Relaxed surfaces of LaBaV2O6 (P4/mmm)

Miller indices refer to the conventional cell with roughly a = 3.9 Å, c = 7.8 Å. A slab's termination, or an adsorbate's site, needn't be the most stable one. Unless it was free, the lattice is the bulk crystal's, which may come from another functional.

A (101) slab (6 Ba, 6 La, 36 O and 12 V atoms), relaxed in r2SCAN with the first 24 atoms held:
60
Lattice="7.9819 0 0 0 8.6437 0 0 0 26.2376" pbc="T T F"
O 1.995 2.637 11.379
O 5.986 2.637 11.379
Ba 0 6.959 11.379
Ba 3.991 6.959 11.379
V 1.995 0.921 12.246
V 5.986 0.921 12.246
O 0 1.043 12.185
O 3.991 1.043 12.185
O 1.995 5.141 12.298
O 5.986 5.141 12.298
La 0 3.516 13.119
La 3.991 3.516 13.119
O 1.995 7.838 13.119
O 5.986 7.838 13.119
O 1.995 1.891 13.94
O 5.986 1.891 13.94
V 1.995 6.11 13.992
V 5.986 6.11 13.992
O 0 5.989 14.053
O 3.991 5.989 14.053
Ba 0 0.073 14.858
Ba 3.991 0.073 14.858
O 1.995 4.395 14.858
O 5.986 4.395 14.858
O 5.591 7.299 7.239
Ba 4.232 5.114 7.837
O 3.108 0.093 8.029
O 0.094 8.314 8.51
V 6.338 7.671 8.672
V 1.903 7.896 8.817
O 2.092 3.264 8.873
O 5.871 3.271 8.872
O 2.175 6.205 9.327
O 5.923 6.137 9.607
La 3.945 1.881 9.747
La 7.953 2.025 9.726
O 5.873 0.2 10.082
O 1.965 0.142 10.418
V 2.007 4.35 10.406
O 3.978 4.298 10.549
V 6.002 4.342 10.482
O 0.028 4.273 10.571
O 7.969 2.733 15.688
O 4.019 2.758 15.667
V 2.012 2.689 15.755
V 5.998 2.682 15.832
O 5.956 6.89 15.818
O 1.882 6.831 16.156
La 3.96 5.006 16.512
La 7.937 5.15 16.49
O 1.933 0.893 16.631
O 6.166 0.827 16.911
O 1.88 3.762 17.366
O 6.084 3.767 17.365
V 5.893 7.779 17.419
V 2.347 8.004 17.566
O 4.085 7.36 17.727
O 7.098 6.938 18.208
Ba 0.242 1.917 18.401
O 1.601 8.376 19

A (101) slab (6 Ba, 6 La, 36 O and 12 V atoms), relaxed in r2SCAN with the first 20 atoms held:
60
Lattice="7.9819 0 0 0 8.6437 0 0 0 25.4322" pbc="T T F"
O 1.995 2.637 11.379
O 5.986 2.637 11.379
Ba 0 6.959 11.379
Ba 3.991 6.959 11.379
V 1.995 0.921 12.246
V 5.986 0.921 12.246
O 0 1.043 12.185
O 3.991 1.043 12.185
O 1.995 5.141 12.298
O 5.986 5.141 12.298
La 0 3.516 13.119
La 3.991 3.516 13.119
O 1.995 7.838 13.119
O 5.986 7.838 13.119
O 1.995 1.891 13.94
O 5.986 1.891 13.94
V 1.995 6.11 13.992
V 5.986 6.11 13.992
O 0 5.989 14.053
O 3.991 5.989 14.053
O 1.995 7.026 7.119
O 5.986 7.031 7.13
Ba 0.003 5.242 7.895
Ba 3.988 5.242 7.895
V 1.995 7.693 8.673
V 5.986 7.704 8.678
O 1.995 3.342 8.79
O 5.986 3.363 8.79
O 0.005 7.98 8.781
O 3.986 7.98 8.781
O 1.995 6.117 9.62
O 5.986 6.104 9.627
La 0.016 1.788 9.801
La 3.975 1.788 9.801
O 1.995 0.307 10.218
O 5.986 0.315 10.205
O 0.032 4.251 10.514
V 1.995 4.31 10.494
O 3.959 4.251 10.514
V 5.986 4.296 10.491
O 5.986 4.334 14.753
O 1.995 4.361 14.762
Ba 0.001 0.147 14.886
Ba 3.99 0.147 14.886
O 0.003 2.808 15.623
O 3.988 2.808 15.623
V 1.995 2.728 15.877
V 5.986 2.731 15.881
O 5.986 6.748 15.874
O 1.995 6.752 15.914
La 0.007 5.206 16.425
La 3.984 5.206 16.425
O 1.995 0.962 16.665
O 5.986 0.953 16.652
O 1.995 3.829 17.224
O 5.986 3.825 17.227
V 1.995 7.984 17.393
V 5.986 7.965 17.365
O 4.001 7.516 17.581
O 7.971 7.516 17.581

A (001) slab (4 Ba, 4 La, 24 O and 8 V atoms), relaxed in r2SCAN with the first 20 atoms held:
40
Lattice="3.8981 0 0 0 7.9819 0 0 0 29.2942" pbc="T T F"
La 0 0 11.757
O 1.949 1.995 11.757
La 0 3.991 11.757
O 1.949 5.986 11.757
O 1.949 0 13.543
O 1.949 3.991 13.543
O 0 1.995 13.578
O 0 5.986 13.578
V 1.949 1.995 13.679
V 1.949 5.986 13.679
Ba 0 0 15.615
O 1.949 1.995 15.615
Ba 0 3.991 15.615
O 1.949 5.986 15.615
V 1.949 1.995 17.55
V 1.949 5.986 17.55
O 1.949 0 17.686
O 0 1.995 17.652
O 1.949 3.991 17.686
O 0 5.986 17.652
O 1.949 1.995 7.945
O 1.949 5.986 7.945
Ba 0 0 7.996
Ba 0 3.991 7.996
V 1.949 1.995 9.837
V 1.949 5.986 9.837
O 1.949 0 9.933
O 0 1.995 9.937
O 1.949 3.991 9.933
O 0 5.986 9.937
O 1.949 1.995 19.446
O 1.949 5.986 19.446
La 0 0 19.573
La 0 3.991 19.573
O 1.949 0 21.2
O 1.949 3.991 21.2
O 0 1.995 21.32
V 1.949 1.995 21.293
O 0 5.986 21.32
V 1.949 5.986 21.293

A (201) slab (12 Ba, 12 La, 72 O and 24 V atoms, net moment 0.1 μB), relaxed in r2SCAN with the first 44 atoms held:
120
Lattice="7.9819 0 0 0 15.9143 0 0 0 27.1381" pbc="T T F"
O 1.995 5.172 11.679
O 5.986 5.172 11.679
Ba 0 13.129 11.679
Ba 3.991 13.129 11.679
O 0 3.164 12.187
O 3.991 3.164 12.187
V 1.995 3.296 12.153
V 5.986 3.296 12.153
O 1.995 11.154 12.178
O 5.986 11.154 12.178
O 1.995 1.432 12.624
O 5.986 1.432 12.624
La 0 9.389 12.624
La 3.991 9.389 12.624
O 1.995 7.624 13.07
O 5.986 7.624 13.07
V 1.995 15.483 13.095
V 5.986 15.483 13.095
O 0 15.615 13.062
O 3.991 15.615 13.062
Ba 0 5.65 13.569
Ba 3.991 5.65 13.569
O 1.995 13.607 13.569
O 5.986 13.607 13.569
V 1.995 11.73 14.043
V 5.986 11.73 14.043
O 1.995 3.675 14.068
O 5.986 3.675 14.068
O 0 11.598 14.076
O 3.991 11.598 14.076
La 0 1.91 14.514
La 3.991 1.91 14.514
O 1.995 9.867 14.514
O 5.986 9.867 14.514
O 1.995 0.145 14.96
O 5.986 0.145 14.96
V 1.995 8.003 14.985
V 5.986 8.003 14.985
O 0 8.135 14.951
O 3.991 8.135 14.951
O 1.995 6.127 15.459
O 5.986 6.127 15.459
Ba 0 14.084 15.459
Ba 3.991 14.084 15.459
O 5.468 3.288 7.603
O 2.461 3.401 7.624
Ba 3.979 11.982 7.948
V 1.811 2.114 8.432
O 2.124 9.948 8.414
O 5.865 9.959 8.437
O 2.334 0.435 8.534
V 6.189 2.144 8.532
O 7.96 2.2 8.482
O 5.611 0.522 8.656
La 0.04 8.629 9.049
La 3.982 8.509 9.135
O 4.075 14.3 9.153
O 1.963 6.766 9.264
O 6.021 6.76 9.317
V 1.939 14.528 9.265
O 7.962 14.831 9.328
V 5.985 14.545 9.38
Ba 3.975 4.728 9.513
O 1.908 12.66 9.623
Ba 0.025 4.861 9.694
O 6.09 12.588 9.7
O 2.094 2.588 10.198
O 5.9 2.705 10.193
V 1.977 10.824 10.176
O 4.008 10.763 10.243
V 6.012 10.826 10.172
O 7.967 10.553 10.33
La 3.952 0.884 10.831
O 2.087 8.944 10.827
O 5.887 8.966 10.838
La 0.045 0.868 10.938
O 7.974 7.241 11.143
O 5.941 15.144 11.131
O 2.061 15.192 11.09
V 2.004 7.03 11.198
V 5.978 7.049 11.203
O 4.003 7.115 11.161
V 1.986 4.25 15.935
V 5.995 4.274 15.941
O 3.981 4.06 15.995
O 0.014 4.185 15.977
O 6.052 12.021 16.048
O 1.95 12.069 16.007
La 4.036 10.43 16.199
O 1.895 2.333 16.3
O 6.075 2.358 16.314
La 7.944 10.415 16.306
O 3.976 0.747 16.809
O 0.017 0.537 16.895
O 1.91 8.595 16.945
O 6.085 8.708 16.94
V 2.022 0.475 16.967
V 5.968 0.477 16.962
Ba 4.015 6.438 17.446
O 2.098 14.626 17.437
O 5.898 14.555 17.516
Ba 7.965 6.571 17.625
O 2.03 4.54 17.818
O 3.971 12.383 17.811
V 1.993 12.668 17.759
O 5.952 4.534 17.882
V 5.929 12.687 17.873
La 7.973 2.792 18.004
O 0.084 12.914 17.984
La 4.037 2.673 18.089
O 1.617 10.777 18.482
V 2.198 9.156 18.607
O 6.326 10.864 18.602
O 1.873 1.341 18.701
O 6.116 1.351 18.724
O 3.969 9.1 18.657
V 5.802 9.186 18.705
Ba 7.97 15.233 19.189
O 6.453 7.903 19.516
O 1.479 8.008 19.535

A (102) slab (8 Ba, 8 La, 48 O and 16 V atoms, net moment 0.3 μB), relaxed in r2SCAN with the first 32 atoms held:
80
Lattice="7.7962 0 0 0 11.1008 0 0 0 26.8944" pbc="T T F"
O 0 10.931 11.983
O 3.898 10.931 11.983
Ba 0 2.681 12.06
Ba 3.898 2.681 12.06
O 0 5.531 12.138
V 1.949 5.461 12.065
O 3.898 5.531 12.138
V 5.847 5.461 12.065
La 0 8.231 12.06
La 3.898 8.231 12.06
V 1.949 11.002 12.056
V 5.847 11.002 12.056
O 1.949 9.472 13.344
O 5.847 9.472 13.344
O 1.949 1.246 13.447
O 5.847 1.246 13.447
O 1.949 6.796 13.447
O 5.847 6.796 13.447
O 1.949 4.12 13.55
O 5.847 4.12 13.55
V 1.949 2.591 14.839
V 5.847 2.591 14.839
La 0 5.362 14.834
La 3.898 5.362 14.834
O 0 8.061 14.756
V 1.949 8.132 14.829
O 3.898 8.061 14.756
V 5.847 8.132 14.829
Ba 0 10.912 14.834
Ba 3.898 10.912 14.834
O 0 2.662 14.912
O 3.898 2.662 14.912
O 1.949 3.963 7.972
O 5.847 6.987 8.054
O 1.949 10.021 8.253
O 5.847 10.023 8.263
O 4.049 2.541 9.036
O 7.646 2.541 9.036
V 5.847 8.307 9.117
V 1.949 2.85 9.226
Ba 0.015 5.612 9.18
Ba 3.883 5.612 9.18
O 0.025 8.389 9.348
O 3.874 8.389 9.348
V 1.949 8.485 9.288
La 3.915 10.879 9.321
La 7.779 10.879 9.321
V 5.847 2.653 9.458
O 1.949 1.207 10.339
O 5.847 1.178 10.504
O 5.847 4.154 10.465
O 1.949 6.867 10.588
O 1.949 4.011 10.67
O 5.847 6.963 10.759
O 1.949 9.536 10.835
O 5.847 9.595 10.766
O 1.949 3.997 16.128
O 5.847 4.057 16.06
O 1.949 6.629 16.135
O 5.847 9.582 16.224
O 5.847 6.725 16.306
O 1.949 1.314 16.391
O 1.949 9.439 16.43
O 5.847 1.285 16.555
V 1.949 10.94 17.437
O 3.923 5.203 17.546
O 7.772 5.203 17.546
La 0.017 2.713 17.573
La 3.881 2.713 17.573
V 5.847 5.108 17.606
Ba 3.913 7.981 17.715
Ba 7.781 7.981 17.715
V 5.847 10.743 17.668
V 1.949 5.285 17.777
O 0.151 11.051 17.858
O 3.748 11.051 17.858
O 1.949 3.57 18.631
O 5.847 3.571 18.641
O 1.949 6.605 18.841
O 5.847 9.63 18.922
